Relaxed crystal structures

Ba2ZnWO6 (Fm-3m), relaxed in r2SCAN:
{"group": "Fm-3m", "cell": {"a": 8.126}, "sites": [["Ba", "8c", 0.25, 0.25, 0.25], ["Zn", "4b", 0.5, 0.5, 0.5], ["W", "4a", 0, 0, 0], ["O", "24e", 0.2373, 0, 0]]}

Ba7LaZn4W4O24 (P-43m), relaxed in r2SCAN:
{"group": "P-43m", "cell": {"a": 8.101}, "sites": [["La", "1a", 0, 0, 0], ["Ba", "1b", 0.5, 0.5, 0.5], ["Ba", "3c", 0, 0.5, 0.5], ["Ba", "3d", 0.5, 0, 0], ["W", "4e", 0.2485, 0.2485, 0.2485], ["Zn", "4e", 0.7501, 0.7501, 0.7501], ["O", "12i", 0.2426, 0.2426, 0.0091], ["O", "12i", 0.2478, 0.2478, 0.4867]]}

Ba2ZnAuScO3 (P4/nmm), relaxed in r2SCAN:
{"group": "P4/nmm", "origin": 2, "cell": {"a": 4.164, "c": 17.435}, "sites": [["Ba", "2c", 0.75, 0.75, 0.1997], ["Ba", "2c", 0.75, 0.75, 0.4176], ["Sc", "2c", 0.25, 0.25, 0.3176], ["Zn", "2a", 0.75, 0.25, 0], ["Au", "2c", 0.25, 0.25, 0.092], ["O", "4f", 0.75, 0.25, 0.2992], ["O", "2c", 0.25, 0.25, 0.4308]]}

Ba2ZnHfGeO3 (P4/nmm), relaxed in r2SCAN:
{"group": "P4/nmm", "origin": 2, "cell": {"a": 4.254, "c": 15.995}, "sites": [["Ba", "2c", 0.75, 0.75, 0.1672], ["Ba", "2c", 0.75, 0.75, 0.4122], ["Hf", "2c", 0.25, 0.25, 0.2958], ["Zn", "2a", 0.75, 0.25, 0], ["Ge", "2c", 0.25, 0.25, 0.0942], ["O", "4f", 0.75, 0.25, 0.295], ["O", "2c", 0.25, 0.25, 0.422]]}

Ba2ZnHfGeO3 (P4/nmm), relaxed in PBEsol:
{"group": "P4/nmm", "origin": 2, "cell": {"a": 4.227, "c": 15.786}, "sites": [["Ba", "2c", 0.75, 0.75, 0.1671], ["Ba", "2c", 0.75, 0.75, 0.4117], ["Hf", "2c", 0.25, 0.25, 0.295], ["Zn", "2a", 0.75, 0.25, 0], ["Ge", "2c", 0.25, 0.25, 0.0952], ["O", "4f", 0.75, 0.25, 0.2942], ["O", "2c", 0.25, 0.25, 0.4229]]}

BaPtZn (P4/nmm), relaxed in r2SCAN:
{"group": "P4/nmm", "origin": 2, "cell": {"a": 4.488, "c": 7.508}, "sites": [["Ba", "2c", 0.75, 0.75, 0.3314], ["Zn", "2a", 0.75, 0.25, 0], ["Pt", "2c", 0.25, 0.25, 0.1799]]}

BaIrZn (P4/nmm), relaxed in r2SCAN:
{"group": "P4/nmm", "origin": 2, "cell": {"a": 4.314, "c": 7.693}, "sites": [["Ba", "2c", 0.75, 0.75, 0.3304], ["Zn", "2a", 0.75, 0.25, 0], ["Ir", "2c", 0.25, 0.25, 0.1843]]}

Ba3ScPt2Zn2O3 (P4/nmm), relaxed in r2SCAN:
{"group": "P4/nmm", "origin": 2, "cell": {"a": 4.223, "c": 24.89}, "sites": [["Ba", "2c", 0.25, 0.25, 0.0573], ["Ba", "2c", 0.75, 0.75, 0.2919], ["Ba", "2c", 0.75, 0.75, 0.4424], ["Sc", "2c", 0.25, 0.25, 0.3733], ["Zn", "4f", 0.75, 0.25, 0.1667], ["Pt", "2c", 0.75, 0.75, 0.1042], ["Pt", "2c", 0.25, 0.25, 0.2206], ["O", "4f", 0.75, 0.25, 0.3611], ["O", "2c", 0.25, 0.25, 0.4521]]}

BaZnSi (P4/nmm), relaxed in r2SCAN:
{"group": "P4/nmm", "origin": 2, "cell": {"a": 4.473, "c": 7.703}, "sites": [["Ba", "2c", 0.75, 0.75, 0.3166], ["Zn", "2a", 0.75, 0.25, 0], ["Si", "2c", 0.25, 0.25, 0.1817]]}

Ba2MgPt2Zn (P-4m2), relaxed in r2SCAN:
{"group": "P-4m2", "cell": {"a": 4.387, "c": 8.111}, "sites": [["Ba", "2g", 0, 0.5, 0.6656], ["Zn", "1a", 0, 0, 0], ["Mg", "1b", 0.5, 0.5, 0], ["Pt", "2g", 0, 0.5, 0.1898]]}

Ba2Pt2CdZn (P-4m2), relaxed in r2SCAN:
{"group": "P-4m2", "cell": {"a": 4.498, "c": 7.814}, "sites": [["Ba", "2g", 0, 0.5, 0.6625], ["Zn", "1a", 0, 0, 0], ["Cd", "1b", 0.5, 0.5, 0], ["Pt", "2g", 0, 0.5, 0.203]]}

Ba2Pt2AgZn (P-4m2), relaxed in r2SCAN:
{"group": "P-4m2", "cell": {"a": 4.425, "c": 7.813}, "sites": [["Ba", "2g", 0, 0.5, 0.6673], ["Zn", "1a", 0, 0, 0], ["Ag", "1b", 0.5, 0.5, 0], ["Pt", "2g", 0, 0.5, 0.2094]]}

Ba2Pt2ZnIn (P-4m2), relaxed in r2SCAN:
{"group": "P-4m2", "cell": {"a": 4.602, "c": 7.55}, "sites": [["Ba", "2g", 0, 0.5, 0.6554], ["Zn", "1a", 0, 0, 0], ["In", "1b", 0.5, 0.5, 0], ["Pt", "2g", 0, 0.5, 0.1906]]}

Ba4Pt4CdZn2In (P222), relaxed in r2SCAN:
{"group": "P222", "cell": {"a": 6.405, "b": 6.538, "c": 7.601}, "sites": [["Ba", "4u", 0.2489, 0.2438, 0.6586], ["Pt", "4u", 0.254, 0.2315, 0.1918], ["Zn", "1a", 0, 0, 0], ["Zn", "1b", 0.5, 0, 0], ["Cd", "1c", 0, 0.5, 0], ["In", "1e", 0.5, 0.5, 0]]}

Ba4Pt4CdZn2In (P222), relaxed in PBEsol:
{"group": "P222", "cell": {"a": 6.333, "b": 6.363, "c": 7.55}, "sites": [["Ba", "4u", 0.249, 0.2456, 0.6565], ["Pt", "4u", 0.2534, 0.2316, 0.1985], ["Zn", "1a", 0, 0, 0], ["Zn", "1b", 0.5, 0, 0], ["Cd", "1c", 0, 0.5, 0], ["In", "1e", 0.5, 0.5, 0]]}

Ba3ScPt2Zn2O3 (P4/mmm), relaxed in r2SCAN:
{"group": "P4/mmm", "cell": {"a": 4.21, "c": 24.901}, "sites": [["Ba", "1c", 0.5, 0.5, 0], ["Ba", "2h", 0.5, 0.5, 0.1574], ["Ba", "2g", 0, 0, 0.3921], ["Ba", "1d", 0.5, 0.5, 0.5], ["Sc", "2g", 0, 0, 0.0792], ["Pt", "2g", 0, 0, 0.2282], ["Pt", "2h", 0.5, 0.5, 0.3462], ["Zn", "4i", 0, 0.5, 0.2826], ["O", "1a", 0, 0, 0], ["O", "4i", 0, 0.5, 0.0894], ["O", "1b", 0, 0, 0.5]]}

Ba3ScPt2Zn2O3 (P4/nmm), relaxed in r2SCAN:
{"group": "P4/nmm", "origin": 2, "cell": {"a": 4.239, "c": 25.293}, "sites": [["Ba", "2c", 0.25, 0.25, 0.0684], ["Ba", "2c", 0.75, 0.75, 0.2962], ["Ba", "2c", 0.75, 0.75, 0.4434], ["Sc", "2c", 0.25, 0.25, 0.3755], ["Pt", "4f", 0.75, 0.25, 0.1709], ["Zn", "2c", 0.75, 0.75, 0.116], ["Zn", "2c", 0.25, 0.25, 0.2249], ["O", "4f", 0.75, 0.25, 0.3636], ["O", "2c", 0.25, 0.25, 0.453]]}
